Relaxed structures from a DFT study of the reaction O-H* + GaEt3 → O-GaEt2* + C2H6 (first ligand exchange) on α-cristobalite SiO2(101) with 4.9 single silanols per nm²

They can include metastable forms and reference structures, such as a clean host or a free molecule. Learned potentials proposed many of the starting structures, and made any amorphous part.

A slab (C6GaH31O64Si32), relaxed in r2SCAN+rVV10 with the first 40 atoms held:
134
Lattice="12.8567 0 0 -2.0524 12.6918 0 0 0 25" pbc="T T F"
H 7.08 2.814 6
H 3.353 5.987 6
H -0.375 9.16 6
H 8.755 12.333 6
H 1.73 0.184 6.474
H 10.859 3.357 6.474
H 7.132 6.53 6.474
H 3.405 9.703 6.474
O 5.86 1.102 7.332
O 2.133 4.275 7.332
O 11.262 7.448 7.332
O 7.535 10.621 7.332
Si 6.589 2.542 7.355
Si 2.862 5.715 7.355
Si -0.866 8.888 7.355
Si 8.264 12.061 7.355
Si 2.254 0.295 7.843
O 9.267 0.518 7.774
Si 11.383 3.467 7.843
O 5.539 3.691 7.774
Si 7.656 6.64 7.843
O 1.812 6.864 7.774
Si 3.929 9.813 7.843
O 10.941 10.037 7.774
O 0 2.816 7.898
O 9.129 5.989 7.898
O 5.402 9.162 7.898
O 1.675 12.335 7.898
Si 5.232 0.017 8.345
O 2.383 1.84 8.29
Si 1.505 3.19 8.345
O 11.512 5.013 8.29
Si 10.634 6.363 8.345
O 7.785 8.186 8.29
Si 6.907 9.536 8.345
O 4.058 11.358 8.29
O 7.806 2.577 8.414
O 4.078 5.75 8.414
O 0.351 8.923 8.414
O 9.481 12.096 8.414
Si 9.108 1.721 8.85
O 10.408 2.677 8.863
Si 5.379 4.895 8.854
O 6.682 5.848 8.862
Si 1.65 8.066 8.854
O 2.953 9.021 8.864
Si 10.775 11.236 8.852
O -0.775 12.188 8.865
O 5.231 0.622 9.845
O 1.527 3.821 9.829
O 10.663 7.004 9.822
O 6.951 10.182 9.818
O 10.532 10.656 10.338
O 8.929 1.154 10.352
O 5.196 4.345 10.363
O 1.456 7.503 10.357
O 0.112 2.123 11.249
O 9.225 5.317 11.229
O 5.479 8.497 11.192
Si 6.272 9.909 11.245
Si 4.582 0.393 11.306
Si 0.868 3.556 11.273
Si 9.996 6.742 11.262
O 1.702 11.694 11.308
O -0.167 4.75 11.611
O 8.963 7.935 11.599
O 5.242 11.11 11.57
O 3.614 1.632 11.664
Si 9.417 1.355 11.884
Si 5.678 4.555 11.897
Si 1.927 7.69 11.895
Si 11.039 10.821 11.866
O -0.353 10.166 12.017
O 10.885 0.739 12.126
O 7.146 3.935 12.133
O 3.411 7.098 12.118
O 9.518 2.914 12.288
O 5.796 6.119 12.295
O 2.026 9.247 12.32
O -1.666 12.379 12.268
O 5.768 0.372 12.411
Si 12.438 1.082 12.383
O 2.025 3.594 12.401
Si 8.695 4.298 12.381
O 11.159 6.761 12.387
Si 4.952 7.492 12.357
O 7.414 9.92 12.386
Si 1.156 10.61 12.386
Si -0.387 5.885 12.749
Si 5.063 12.234 12.716
O 8.36 0.557 12.811
Si 3.365 2.775 12.787
O 4.626 3.784 12.847
O 0.894 6.87 12.832
Si 8.729 9.049 12.755
O 10.001 10.044 12.836
O -0.194 1.757 13.848
O 8.913 5.006 13.834
O 5.149 8.255 13.791
O 1.283 11.317 13.837
H 4.932 10.48 14.113
O 4.912 11.449 14.149
H 0.692 1.671 14.223
O 3.021 2.127 14.235
H 9.804 4.937 14.202
O -0.747 5.183 14.173
H 6.034 8.2 14.181
O 8.371 8.309 14.158
H 8.693 7.408 14.281
H -0.333 4.337 14.374
H 6.09 1.832 14.489
H 1.523 10.793 14.606
H 3.681 1.569 14.657
H 7.706 11.393 14.837
H 8.416 1.408 15.416
H 6.642 3.219 15.406
H 3.105 9.78 15.431
C 6.383 2.158 15.492
C 7.855 11.258 15.913
C 7.528 1.309 16.048
H 8.667 10.534 16.037
H 5.496 2.098 16.131
H 2.532 12.213 16.116
H 6.269 9.817 16.272
Ga 5.068 12.077 16.294
H 8.207 12.218 16.299
C 2.865 10.094 16.455
H 1.811 9.846 16.639
C 6.565 10.819 16.611
C 3.192 11.567 16.708
H 7.826 1.695 17.031
H 3.452 9.438 17.103
H 6.737 10.715 17.688
H 2.976 11.815 17.753

A slab (C6GaH31O64Si32), relaxed in r2SCAN+rVV10 with the first 40 atoms held:
134
Lattice="12.8567 0 0 -2.0524 12.6918 0 0 0 25" pbc="T T F"
H 7.08 2.814 6
H 3.353 5.987 6
H -0.375 9.16 6
H 8.755 12.333 6
H 1.73 0.184 6.474
H 10.859 3.357 6.474
H 7.132 6.53 6.474
H 3.405 9.703 6.474
O 5.86 1.102 7.332
O 2.133 4.275 7.332
O 11.262 7.448 7.332
O 7.535 10.621 7.332
Si 6.589 2.542 7.355
Si 2.862 5.715 7.355
Si -0.866 8.888 7.355
Si 8.264 12.061 7.355
Si 2.254 0.295 7.843
O 9.267 0.518 7.774
Si 11.383 3.467 7.843
O 5.539 3.691 7.774
Si 7.656 6.64 7.843
O 1.812 6.864 7.774
Si 3.929 9.813 7.843
O 10.941 10.037 7.774
O 0 2.816 7.898
O 9.129 5.989 7.898
O 5.402 9.162 7.898
O 1.675 12.335 7.898
Si 5.232 0.017 8.345
O 2.383 1.84 8.29
Si 1.505 3.19 8.345
O 11.512 5.013 8.29
Si 10.634 6.363 8.345
O 7.785 8.186 8.29
Si 6.907 9.536 8.345
O 4.058 11.358 8.29
O 7.806 2.577 8.414
O 4.078 5.75 8.414
O 0.351 8.923 8.414
O 9.481 12.096 8.414
Si 9.101 1.717 8.85
Si 5.381 4.893 8.848
Si 1.651 8.062 8.849
O 10.407 2.67 8.864
O 6.68 5.852 8.862
O 2.949 9.024 8.864
Si 10.78 11.239 8.85
O -0.772 12.193 8.865
O 5.236 0.662 9.825
O 1.534 3.813 9.833
O 10.644 7.003 9.829
O 6.932 10.193 9.817
O 8.873 1.124 10.334
O 5.215 4.31 10.342
O 1.472 7.456 10.336
O 10.597 10.668 10.351
O 5.48 8.535 11.226
Si 4.605 0.463 11.291
O 0.055 2.195 11.276
Si 0.875 3.589 11.287
O 9.26 5.344 11.306
Si 10.018 6.773 11.298
Si 6.269 9.946 11.261
O 1.782 11.728 11.321
O 3.599 1.67 11.644
O -0.127 4.812 11.611
O 5.25 11.149 11.611
O 9.003 7.978 11.654
Si 9.41 1.316 11.849
Si 5.73 4.546 11.86
Si 1.982 7.666 11.858
Si 11.089 10.889 11.877
O 10.875 0.662 12
O 7.185 3.901 12.107
O 3.457 7.064 12.094
O -0.295 10.262 12.102
O 9.562 2.879 12.215
O 5.868 6.117 12.203
O 2.095 9.246 12.182
Si 4.997 7.466 12.349
Si 1.252 10.603 12.349
O -1.637 12.45 12.259
O 5.794 0.491 12.386
Si 12.387 1.108 12.358
O 2.032 3.599 12.418
Si 8.733 4.256 12.393
O 11.208 6.818 12.396
O 7.433 9.956 12.382
Si 5.034 12.282 12.749
O 8.385 0.547 12.844
Si 3.395 2.812 12.785
O 4.661 3.817 12.826
Si -0.345 5.934 12.761
O 0.949 6.903 12.836
Si 8.766 9.129 12.772
O 10.046 10.118 12.842
O 12.52 1.788 13.827
O 5.198 8.124 13.825
O 8.919 4.839 13.894
O 1.464 11.15 13.889
H 9.826 4.906 14.22
O -0.698 5.22 14.18
H 6.08 8.045 14.209
O 8.411 8.504 14.227
H -0.663 8.853 14.221
H 2.385 11.303 14.162
O 4.618 11.59 14.166
O 3.176 2.167 14.255
H -0.277 4.374 14.37
H 5.041 10.764 14.423
H 0.066 1.234 14.512
H 3.954 1.986 14.785
H 9.116 8.118 14.757
H 1.6 0.252 15.012
H -1.881 11.899 15.172
C -0.407 8.872 15.284
H 0.36 8.106 15.429
H 3.151 9.504 15.558
Ga 0.3 10.67 15.746
C -0.953 12.217 15.663
H 10.781 7.555 15.832
H 10.428 9.294 15.994
C 11.205 8.532 16.109
C 2.919 9.664 16.617
H 2.439 11.783 16.587
C 1.951 10.831 16.832
C 0.806 0.146 17.033
H 0.143 1.017 16.982
H 2.491 8.725 16.975
H 3.872 9.805 17.137
H 11.422 8.468 17.178
H 1.726 0.474 17.522
H -1.725 12.121 17.705
H 1.691 10.909 17.893

A slab (C6GaH31O64Si32), relaxed in r2SCAN+rVV10 with the first 40 atoms held:
134
Lattice="12.8567 0 0 -2.0524 12.6918 0 0 0 25" pbc="T T F"
H 7.08 2.814 6
H 3.353 5.987 6
H -0.375 9.16 6
H 8.755 12.333 6
H 1.73 0.184 6.474
H 10.859 3.357 6.474
H 7.132 6.53 6.474
H 3.405 9.703 6.474
O 5.86 1.102 7.332
O 2.133 4.275 7.332
O 11.262 7.448 7.332
O 7.535 10.621 7.332
Si 6.589 2.542 7.355
Si 2.862 5.715 7.355
Si -0.866 8.888 7.355
Si 8.264 12.061 7.355
Si 2.254 0.295 7.843
O 9.267 0.518 7.774
Si 11.383 3.467 7.843
O 5.539 3.691 7.774
Si 7.656 6.64 7.843
O 1.812 6.864 7.774
Si 3.929 9.813 7.843
O 10.941 10.037 7.774
O 0 2.816 7.898
O 9.129 5.989 7.898
O 5.402 9.162 7.898
O 1.675 12.335 7.898
Si 5.232 0.017 8.345
O 2.383 1.84 8.29
Si 1.505 3.19 8.345
O 11.512 5.013 8.29
Si 10.634 6.363 8.345
O 7.785 8.186 8.29
Si 6.907 9.536 8.345
O 4.058 11.358 8.29
O 7.806 2.577 8.414
O 4.078 5.75 8.414
O 0.351 8.923 8.414
O 9.481 12.096 8.414
Si 9.11 1.723 8.848
O 10.409 2.678 8.863
Si 5.378 4.893 8.855
O 6.681 5.847 8.863
Si 1.649 8.064 8.854
O 2.952 9.021 8.865
Si 10.775 11.236 8.851
O -0.773 12.186 8.866
O 5.236 0.618 9.849
O 1.531 3.828 9.824
O 10.678 7.014 9.816
O 6.926 10.177 9.824
O 10.525 10.659 10.337
O 8.945 1.158 10.351
O 5.188 4.334 10.36
O 1.454 7.488 10.352
O 0.166 2.095 11.244
O 9.229 5.313 11.183
Si 10.004 6.735 11.247
O 5.48 8.488 11.22
Si 4.607 0.382 11.317
Si 0.888 3.544 11.271
Si 6.272 9.9 11.267
O 1.751 11.667 11.322
O -0.171 4.713 11.62
O 8.967 7.922 11.584
O 5.248 11.097 11.633
O 3.614 1.6 11.683
Si 9.446 1.373 11.876
Si 5.685 4.533 11.891
Si 1.927 7.659 11.891
Si 11.042 10.805 11.862
O -0.347 10.147 11.987
O 10.912 0.757 12.124
O 7.161 3.921 12.101
O 3.41 7.068 12.11
O 9.546 2.934 12.273
Si 8.703 4.307 12.347
O 5.797 6.096 12.292
O 2.021 9.216 12.321
O -1.659 12.356 12.286
O 5.791 0.381 12.425
Si 12.47 1.074 12.386
O 2.058 3.604 12.384
O 11.161 6.739 12.376
Si 4.948 7.466 12.369
O 7.434 9.905 12.388
Si 1.161 10.582 12.368
Si -0.392 5.856 12.749
Si 5.095 12.259 12.746
O 8.393 0.578 12.803
Si 3.374 2.759 12.793
O 0.892 6.839 12.827
Si 8.741 9.023 12.753
O 10.021 10.011 12.836
O 4.656 3.742 12.853
O -0.157 1.761 13.844
O 8.908 5.056 13.783
O 5.127 8.197 13.818
O 1.281 11.296 13.82
O 8.398 8.262 14.148
H 0.745 1.722 14.195
O 2.986 2.136 14.24
H 9.787 4.965 14.177
O -0.756 5.163 14.175
H 8.656 7.334 14.214
H 6.018 8.179 14.194
O 5.001 11.567 14.23
H 4.824 10.617 14.268
H -0.395 4.288 14.355
H 1.099 10.794 14.617
H 7.985 11.445 14.593
H 3.589 1.53 14.687
H 9.894 1.572 14.918
H 7.373 1.896 14.966
H 4.762 0.155 15.248
H 9.482 3.135 15.622
C 8.253 11.332 15.648
H 8.976 10.513 15.713
C 9.386 2.052 15.756
C 7.927 1.613 15.87
H 8.769 12.249 15.936
C 4.745 0.28 16.337
H 6.609 10.086 16.316
Ga 5.548 12.387 16.283
C 7.018 11.084 16.52
H 4.977 1.326 16.56
H 3.718 0.095 16.676
H 9.954 1.792 16.653
H 7.44 2.171 16.68
H 3.447 10.986 16.791
C 3.72 12.032 16.975
H 7.306 11.059 17.577
H 3.708 12.152 18.064

A slab (C6GaH31O64Si32), relaxed in r2SCAN+rVV10 with the first 40 atoms held:
134
Lattice="12.8567 0 0 -2.0524 12.6918 0 0 0 25" pbc="T T F"
H 7.08 2.814 6
H 3.353 5.987 6
H -0.375 9.16 6
H 8.755 12.333 6
H 1.73 0.184 6.474
H 10.859 3.357 6.474
H 7.132 6.53 6.474
H 3.405 9.703 6.474
O 5.86 1.102 7.332
O 2.133 4.275 7.332
O 11.262 7.448 7.332
O 7.535 10.621 7.332
Si 6.589 2.542 7.355
Si 2.862 5.715 7.355
Si -0.866 8.888 7.355
Si 8.264 12.061 7.355
Si 2.254 0.294 7.843
O 9.266 0.518 7.774
Si 11.383 3.467 7.843
O 5.539 3.691 7.774
Si 7.656 6.64 7.843
O 1.812 6.864 7.774
Si 3.929 9.813 7.843
O 10.942 10.037 7.774
O 0 2.816 7.898
O 9.129 5.989 7.898
O 5.402 9.162 7.898
O 1.675 12.335 7.898
Si 5.232 0.017 8.345
O 2.383 1.84 8.29
Si 1.505 3.19 8.345
O 11.512 5.013 8.29
Si 10.634 6.363 8.345
O 7.785 8.186 8.29
Si 6.907 9.536 8.345
O 4.058 11.358 8.29
O 7.806 2.577 8.414
O 4.078 5.75 8.414
O 0.351 8.923 8.414
O 9.48 12.096 8.414
Si 9.108 1.72 8.852
O 10.408 2.677 8.864
Si 5.379 4.895 8.855
O 6.681 5.848 8.862
Si 1.649 8.066 8.855
O 2.953 9.02 8.864
Si 10.775 11.236 8.852
O -0.775 12.188 8.865
O 5.225 0.622 9.847
O 1.526 3.823 9.827
O 10.658 7.004 9.823
O 6.963 10.182 9.815
O 10.532 10.658 10.338
O 8.93 1.152 10.354
O 5.197 4.348 10.365
O 1.456 7.506 10.359
O 0.098 2.131 11.246
O 9.218 5.322 11.233
O 5.474 8.501 11.181
Si 6.27 9.911 11.234
Si 4.577 0.396 11.311
Si 0.861 3.561 11.269
Si 9.992 6.745 11.264
O 1.692 11.698 11.308
O 5.24 11.117 11.538
O -0.171 4.76 11.602
O 8.96 7.939 11.604
O 3.615 1.636 11.681
Si 9.411 1.355 11.889
Si 5.672 4.563 11.9
Si 1.923 7.696 11.898
Si 11.035 10.83 11.867
O -0.359 10.173 12.025
O 10.879 0.745 12.14
O 7.139 3.943 12.145
O 3.408 7.107 12.126
O 9.505 2.914 12.289
O 5.793 6.128 12.293
O 2.022 9.254 12.322
O -1.671 12.388 12.264
O 5.764 0.362 12.416
Si 12.434 1.091 12.386
O 2.016 3.597 12.397
Si 8.69 4.303 12.385
O 11.154 6.765 12.389
Si 4.95 7.501 12.351
O 7.404 9.924 12.383
Si 1.151 10.616 12.39
Si -0.391 5.888 12.746
Si 5.06 12.223 12.7
O 8.351 0.553 12.813
Si 3.356 2.785 12.8
O 4.613 3.8 12.848
O 0.889 6.875 12.833
Si 8.723 9.059 12.753
O 9.993 10.056 12.836
O -0.188 1.767 13.848
O 8.918 5.006 13.838
O 5.159 8.274 13.781
O 1.274 11.316 13.844
H 4.948 10.43 14.073
O 4.924 11.4 14.116
H 0.706 1.7 14.21
H 9.817 4.948 14.192
O -0.748 5.178 14.167
H 6.046 8.209 14.165
O 8.359 8.331 14.162
O 3 2.162 14.252
H 8.7 7.441 14.304
H -0.341 4.327 14.359
H 6.755 2.185 14.55
H 1.608 10.814 14.594
H 7.654 11.508 14.637
H 3.668 1.654 14.734
H 4.975 0.462 15.075
H 5.452 3.025 15.378
H 3.061 9.677 15.353
C 6.202 2.235 15.493
H 9.007 0.975 15.722
C 7.827 11.686 15.701
H 8.868 12.009 15.802
C 5.61 0.874 15.873
H 7.737 10.721 16.207
Ga 4.944 12.16 16.185
C 8.895 0.026 16.257
H 6.91 2.577 16.251
C 3.003 9.922 16.421
H 2.219 10.674 16.564
H 4.979 0.959 16.764
H 5.121 9.664 16.775
H 2.664 9.01 16.92
C 4.351 10.425 16.944
H 9.139 0.246 17.303
H 4.297 10.543 18.032

A slab (C4GaH25O64Si32), relaxed in r2SCAN+rVV10 with the first 40 atoms held:
126
Lattice="12.8567 0 0 -2.0524 12.6918 0 0 0 25" pbc="T T F"
H 7.08 2.814 6
H 3.353 5.987 6
H -0.375 9.16 6
H 8.755 12.333 6
H 1.73 0.184 6.474
H 10.859 3.357 6.474
H 7.132 6.53 6.474
H 3.405 9.703 6.474
O 5.86 1.102 7.332
O 2.133 4.275 7.332
O 11.262 7.448 7.332
O 7.535 10.621 7.332
Si 6.589 2.542 7.355
Si 2.862 5.715 7.355
Si -0.866 8.888 7.355
Si 8.264 12.061 7.355
Si 2.254 0.295 7.843
O 9.267 0.518 7.774
Si 11.383 3.467 7.843
O 5.539 3.691 7.774
Si 7.656 6.64 7.843
O 1.812 6.864 7.774
Si 3.929 9.813 7.843
O 10.941 10.037 7.774
O 0 2.816 7.898
O 9.129 5.989 7.898
O 5.402 9.162 7.898
O 1.675 12.335 7.898
Si 5.232 0.017 8.345
O 2.383 1.84 8.29
Si 1.505 3.19 8.345
O 11.512 5.013 8.29
Si 10.634 6.363 8.345
O 7.785 8.186 8.29
Si 6.907 9.536 8.345
O 4.058 11.358 8.29
O 7.806 2.577 8.414
O 4.078 5.75 8.414
O 0.351 8.923 8.414
O 9.481 12.096 8.414
Si 9.104 1.718 8.856
O 10.406 2.674 8.865
Si 5.377 4.891 8.857
O 6.681 5.845 8.864
Si 1.651 8.069 8.859
O 2.957 9.018 8.861
Si 10.78 11.238 8.854
O -0.777 12.195 8.863
O 5.268 0.663 9.817
O 1.512 3.828 9.825
O 10.642 6.989 9.831
O 6.945 10.183 9.817
O 8.903 1.15 10.36
O 5.176 4.335 10.363
O 1.465 7.544 10.378
O 10.577 10.667 10.352
Si 4.545 0.405 11.231
O 0.007 2.2 11.242
O 5.478 8.49 11.195
Si 6.249 9.915 11.237
O 1.698 11.692 11.173
Si 0.824 3.601 11.261
O 9.173 5.336 11.263
Si 9.961 6.755 11.27
O 3.548 1.637 11.531
O 5.206 11.11 11.547
O -0.166 4.834 11.588
O 8.945 7.97 11.591
Si 9.345 1.347 11.907
Si 5.608 4.53 11.914
Si 1.898 7.784 11.925
Si 11.041 10.889 11.89
O 10.82 0.762 12.177
O 7.086 3.945 12.179
O 3.374 7.185 12.197
O -0.348 10.293 12.152
O 9.431 2.908 12.307
O 5.704 6.094 12.314
O 2.003 9.339 12.337
O -1.718 12.461 12.253
O 5.708 0.409 12.368
Si 12.37 1.149 12.384
O 1.98 3.596 12.392
Si 8.636 4.309 12.406
O 11.114 6.786 12.405
Si 4.935 7.508 12.376
O 7.388 9.956 12.384
Si 1.188 10.746 12.415
Si 3.294 2.708 12.721
Si -0.404 5.943 12.749
Si 8.717 9.096 12.736
Si 4.966 12.227 12.688
O 8.292 0.516 12.83
O 4.557 3.717 12.841
O 0.846 6.963 12.846
O 9.978 10.1 12.83
O -0.236 1.833 13.844
O 5.233 8.27 13.795
O 1.454 11.566 13.761
O 8.875 5.004 13.862
H 3.186 0.95 14.089
O 2.947 1.893 14.085
H 6.144 8.204 14.119
O 8.352 8.37 14.15
H 4.92 10.46 14.079
O 4.619 11.386 14.08
H 0.675 1.783 14.166
H 9.781 4.962 14.198
O -0.733 5.199 14.16
H -0.374 4.314 14.292
H 8.723 7.495 14.311
H 5.681 1.667 14.689
H 3.116 8.84 14.935
H 0.591 9.058 15.002
Ga 2.664 11.326 15.191
H 6.937 0.895 15.652
C 5.93 1.315 15.691
C 2.626 9.436 15.706
C 1.186 8.95 15.912
C 4.915 0.295 16.214
H 1.156 7.893 16.19
H 3.928 0.758 16.3
H 5.971 2.198 16.335
H 3.21 9.296 16.62
H 0.673 9.508 16.699
H 3.136 12.683 17.23

A slab (C4GaH25O64Si32), relaxed in r2SCAN+rVV10 with the first 40 atoms held:
126
Lattice="12.8567 0 0 -2.0524 12.6918 0 0 0 25" pbc="T T F"
H 7.08 2.814 6
H 3.353 5.987 6
H -0.375 9.16 6
H 8.755 12.333 6
H 1.73 0.184 6.474
H 10.859 3.357 6.474
H 7.132 6.53 6.474
H 3.405 9.703 6.474
O 5.86 1.102 7.332
O 2.133 4.275 7.332
O 11.262 7.448 7.332
O 7.535 10.621 7.332
Si 6.589 2.542 7.355
Si 2.862 5.715 7.355
Si -0.866 8.888 7.355
Si 8.264 12.061 7.355
Si 2.254 0.295 7.843
O 9.267 0.518 7.774
Si 11.383 3.467 7.843
O 5.539 3.691 7.774
Si 7.656 6.64 7.843
O 1.812 6.864 7.774
Si 3.929 9.813 7.843
O 10.941 10.037 7.774
O 0 2.816 7.898
O 9.129 5.989 7.898
O 5.402 9.162 7.898
O 1.675 12.335 7.898
Si 5.232 0.017 8.345
O 2.383 1.84 8.29
Si 1.505 3.19 8.345
O 11.512 5.013 8.29
Si 10.634 6.363 8.345
O 7.785 8.186 8.29
Si 6.907 9.536 8.345
O 4.058 11.358 8.29
O 7.806 2.577 8.414
O 4.078 5.75 8.414
O 0.351 8.923 8.414
O 9.481 12.096 8.414
Si 9.105 1.719 8.855
O 10.407 2.674 8.865
Si 5.377 4.893 8.858
O 6.681 5.846 8.864
Si 1.65 8.067 8.855
O 2.956 9.018 8.862
Si 10.781 11.237 8.856
O -0.777 12.196 8.862
O 5.247 0.654 9.826
O 1.511 3.84 9.818
O 10.64 6.996 9.828
O 6.953 10.18 9.817
O 8.909 1.15 10.358
O 5.181 4.346 10.369
O 1.456 7.515 10.361
O 10.596 10.665 10.356
O 0.027 2.199 11.238
O 5.461 8.509 11.198
Si 6.248 9.925 11.234
O 1.687 11.712 11.238
Si 4.543 0.417 11.256
Si 0.819 3.613 11.252
O 9.166 5.35 11.258
Si 9.955 6.768 11.266
O 5.215 11.135 11.523
O 3.561 1.659 11.572
O -0.191 4.831 11.575
O 8.941 7.985 11.587
Si 9.359 1.358 11.902
Si 5.618 4.553 11.917
Si 1.896 7.758 11.904
Si 11.053 10.889 11.898
O 10.833 0.775 12.174
O 7.091 3.957 12.186
O 3.372 7.153 12.169
O -0.343 10.288 12.186
O 9.44 2.92 12.292
O 5.723 6.118 12.314
O 2.016 9.317 12.285
O -1.708 12.462 12.252
O 5.72 0.423 12.381
Si 12.386 1.153 12.383
O 1.981 3.641 12.376
Si 8.643 4.319 12.404
O 11.107 6.796 12.403
Si 4.922 7.516 12.37
O 7.378 9.961 12.389
Si 1.202 10.716 12.451
Si 3.29 2.759 12.73
Si -0.417 5.94 12.738
Si 8.713 9.106 12.737
Si 4.984 12.24 12.675
O 8.306 0.531 12.83
O 0.842 6.948 12.83
O 9.973 10.111 12.828
O 4.562 3.756 12.851
O -0.219 1.841 13.84
O 5.183 8.284 13.796
O 1.492 11.446 13.837
O 8.893 5.006 13.861
O 2.888 2.003 14.115
O -0.752 5.196 14.149
H 6.083 8.205 14.144
H 4.948 10.456 14.059
O 4.658 11.385 14.063
H 0.698 1.81 14.151
H 9.803 4.969 14.187
O 8.353 8.38 14.151
H 3.263 1.124 14.261
H -0.38 4.319 14.29
H 8.737 7.512 14.318
H 2.651 8.224 14.704
H 5.352 1.273 15.089
Ga 2.763 11.464 15.211
H 1.119 8.819 15.325
C 2.147 8.577 15.603
C 5.142 0.578 15.909
C 2.878 9.776 16.203
H 2.11 7.736 16.3
H 7.243 0.254 16.399
H 4.243 0.957 16.406
H 3.934 9.539 16.368
C 6.318 0.563 16.892
H 2.477 10.006 17.197
H 6.496 1.551 17.325
H 4.093 12.563 17.719

A slab (C4GaH25O64Si32), relaxed in r2SCAN+rVV10 with the first 40 atoms held:
126
Lattice="12.8567 0 0 -2.0524 12.6918 0 0 0 25" pbc="T T F"
H 7.08 2.814 6
H 3.353 5.987 6
H -0.375 9.16 6
H 8.755 12.333 6
H 1.73 0.184 6.474
H 10.859 3.357 6.474
H 7.132 6.53 6.474
H 3.405 9.703 6.474
O 5.86 1.102 7.332
O 2.133 4.275 7.332
O 11.262 7.448 7.332
O 7.535 10.621 7.332
Si 6.589 2.542 7.355
Si 2.862 5.715 7.355
Si -0.866 8.888 7.355
Si 8.264 12.061 7.355
Si 2.254 0.295 7.843
O 9.267 0.518 7.774
Si 11.383 3.467 7.843
O 5.539 3.691 7.774
Si 7.656 6.64 7.843
O 1.812 6.864 7.774
Si 3.929 9.813 7.843
O 10.941 10.037 7.774
O 0 2.816 7.898
O 9.129 5.989 7.898
O 5.402 9.162 7.898
O 1.675 12.335 7.898
Si 5.232 0.017 8.345
O 2.383 1.84 8.29
Si 1.505 3.19 8.345
O 11.512 5.013 8.29
Si 10.634 6.363 8.345
O 7.785 8.186 8.29
Si 6.907 9.536 8.345
O 4.058 11.358 8.29
O 7.806 2.577 8.414
O 4.078 5.75 8.414
O 0.351 8.923 8.414
O 9.481 12.096 8.414
Si 9.104 1.718 8.855
O 10.406 2.674 8.865
Si 5.377 4.891 8.857
O 6.681 5.846 8.864
Si 1.651 8.069 8.859
O 2.957 9.018 8.861
Si 10.779 11.237 8.853
O -0.777 12.194 8.862
O 5.267 0.661 9.82
O 1.51 3.831 9.824
O 10.641 6.993 9.83
O 6.945 10.182 9.818
O 10.573 10.661 10.347
O 8.909 1.145 10.358
O 5.178 4.332 10.363
O 1.466 7.543 10.377
Si 4.546 0.408 11.236
O 0.007 2.205 11.247
O 5.471 8.499 11.199
Si 6.247 9.921 11.237
O 1.698 11.695 11.179
Si 0.823 3.607 11.262
O 9.169 5.346 11.261
Si 9.958 6.763 11.268
O 3.55 1.641 11.537
O 5.208 11.122 11.54
O -0.167 4.84 11.589
O 8.944 7.98 11.589
Si 9.351 1.35 11.904
Si 5.612 4.532 11.912
Si 1.9 7.782 11.924
Si 11.041 10.887 11.883
O -0.349 10.285 12.14
O 10.824 0.764 12.183
O 7.09 3.947 12.18
O 3.375 7.181 12.197
O -1.712 12.46 12.236
O 9.439 2.914 12.29
O 5.709 6.097 12.304
O 2.006 9.338 12.335
O 5.706 0.414 12.378
Si 12.376 1.147 12.386
O 1.983 3.608 12.388
Si 8.641 4.312 12.402
O 11.111 6.794 12.403
Si 4.936 7.508 12.376
O 7.384 9.962 12.386
Si 1.185 10.742 12.412
Si 3.294 2.717 12.722
Si -0.407 5.95 12.747
Si 8.715 9.105 12.736
Si 4.97 12.235 12.686
O 8.293 0.528 12.828
O 4.56 3.723 12.842
O 0.845 6.966 12.844
O 9.977 10.107 12.828
O -0.221 1.816 13.849
O 5.235 8.261 13.799
O 1.438 11.553 13.765
O 8.887 4.997 13.861
H 3.192 0.978 14.116
O 2.932 1.913 14.089
H 6.146 8.19 14.123
H 4.959 10.48 14.095
O 4.634 11.396 14.08
H 0.698 1.781 14.156
H 9.797 4.96 14.188
O -0.748 5.213 14.16
O 8.349 8.381 14.151
H -0.351 4.351 14.325
H 8.748 7.524 14.333
H 3.19 8.875 15.031
H 0.651 9.035 14.997
Ga 2.66 11.347 15.179
H 5.286 1.113 15.326
C 2.649 9.478 15.763
C 1.219 8.952 15.926
C 5.012 0.366 16.077
H 1.209 7.897 16.214
H 4.074 0.719 16.518
H 3.201 9.386 16.702
H 0.665 9.502 16.691
H 4.998 12.622 16.718
C 6.102 0.261 17.147
H 6.284 1.221 17.635
H 3.781 12.237 17.928
